Relaxed structures: Fm-3m RbH(100) on C2/m BiSe2(100)

3 cells of RbH(100) on 1 of BiSe2(100), with [011] along [010]; the film is strained by −1.2% and −4.0% in the plane and +0.5% along its normal. The learned potential PET-MAD placed the film on the substrate, for up to three pairs of terminations. DFT then relaxed up to 6 Å on each side of the interface, with the rest of the substrate held and the rest of the film rigid, and the same atoms of each slab alone.

The interface (16 Bi, 21 H, 21 Rb and 32 Se atoms), relaxed in r2SCAN+rVV10:
90
Lattice="4.1622 0 0 0 12.1382 0 0 0 60.48" pbc="T T F"
Se 0.021 0.497 6.748
Bi 1.554 4.266 7.485
Se 2.446 6.601 7.956
Bi 2.107 12.075 8.537
Se 0.016 9.944 8.707
Se 3.591 4.073 9.357
Se 0.013 1.92 10.347
Se 0.012 8.915 10.857
Bi 2.103 6.903 11.237
Se 2.044 11.706 11.937
Bi 2.081 2.245 12.476
Se 0 5.174 12.627
Se 2.081 8.134 13.709
Bi 0 11.063 13.86
Se 0 1.593 14.431
Bi 0 6.488 15.019
Se 2.081 4.425 15.359
Se 2.081 11.265 16.013
Se 2.081 9.092 16.979
Se 2.081 3.793 17.633
Bi 0 1.731 17.972
Se 0 6.626 18.561
Bi 0 9.294 19.132
Se 2.081 0.084 19.283
Se 0 3.045 20.364
Bi 2.081 5.973 20.515
Se 2.081 8.642 21.086
Bi 2.081 1.398 21.674
Se 0 11.474 22.014
Se 0 6.176 22.668
Se 0 4.003 23.634
Se 0 10.842 24.288
Bi 2.081 8.78 24.628
Se 2.081 1.536 25.216
Bi 2.081 4.205 25.787
Se 0 7.133 25.938
Se 2.081 10.094 27.02
Bi 0 0.884 27.171
Se 0.025 3.559 27.717
Bi 0.066 8.409 28.406
Se 2.132 6.355 28.74
Se 2.054 1.166 29.341
Se 2.667 11.178 30.267
Se 1.964 5.293 30.865
Bi 3.832 3.139 31.012
Se 0.141 8.635 31.612
Bi 0.906 11.011 32.336
Se 1.88 2.65 32.888
H 2.294 10.455 33.571
Rb 2.332 7.231 33.897
Rb 2.736 0.457 35.52
H 0.413 6.188 35.646
Rb 2.677 4.11 35.869
H 0.627 2.061 36.13
H 2.695 12.004 38.529
Rb 0.598 6.13 38.628
H 2.69 4.023 38.817
Rb 0.608 9.985 38.791
Rb 0.614 1.987 38.869
H 2.684 8.104 38.935
H 0.609 1.97 41.779
Rb 2.69 3.993 41.779
H 0.609 6.016 41.779
Rb 2.69 8.039 41.779
H 0.609 10.062 41.779
Rb 2.69 12.085 41.779
Rb 0.609 1.97 44.774
H 2.69 3.993 44.774
Rb 0.609 6.016 44.774
H 2.69 8.039 44.774
Rb 0.609 10.062 44.774
H 2.69 12.085 44.774
H 0.609 1.97 47.77
Rb 2.69 3.993 47.77
H 0.609 6.016 47.77
Rb 2.69 8.039 47.77
H 0.609 10.062 47.77
Rb 2.69 12.085 47.77
Rb 0.618 1.978 50.763
H 2.689 3.996 50.776
Rb 0.618 6.024 50.763
H 2.689 8.042 50.776
Rb 0.618 10.07 50.763
H 2.689 12.088 50.776
H 0.604 1.966 53.678
H 0.604 6.013 53.678
H 0.604 10.059 53.678
Rb 2.689 3.991 53.76
Rb 2.689 8.037 53.76
Rb 2.689 12.084 53.76

The strained slab of Fm-3m RbH(100) alone (21 H and 21 Rb atoms), relaxed in r2SCAN+rVV10:
42
Lattice="4.1622 0 0 0 12.1382 0 0 0 32" pbc="T T F"
Rb 2.686 3.932 7.03
Rb 2.688 7.982 7.025
Rb 2.685 12.03 7.003
H 0.599 1.916 7.107
H 0.6 5.964 7.115
H 0.6 10.012 7.105
Rb 0.611 1.921 10.042
H 2.688 3.942 10.017
Rb 0.612 5.968 10.031
H 2.687 7.988 10.025
Rb 0.613 10.015 10.035
H 2.687 12.036 10.012
H 0.618 1.918 13.017
Rb 2.699 3.941 13.017
H 0.618 5.964 13.017
Rb 2.699 7.987 13.017
H 0.618 10.01 13.017
Rb 2.699 12.033 13.017
Rb 0.618 1.918 16.012
H 2.699 3.941 16.012
Rb 0.618 5.964 16.012
H 2.699 7.987 16.012
Rb 0.618 10.01 16.012
H 2.699 12.033 16.012
H 0.618 1.918 19.007
Rb 2.699 3.941 19.007
H 0.618 5.964 19.007
Rb 2.699 7.987 19.007
H 0.618 10.01 19.007
Rb 2.699 12.033 19.007
Rb 0.628 1.927 22.001
H 2.699 3.945 22.014
Rb 0.628 5.973 22.001
H 2.699 7.991 22.014
Rb 0.628 10.019 22.001
H 2.699 12.037 22.014
H 0.613 1.915 24.915
H 0.613 5.961 24.915
H 0.613 10.008 24.915
Rb 2.698 3.94 24.997
Rb 2.698 7.986 24.997
Rb 2.698 12.032 24.997
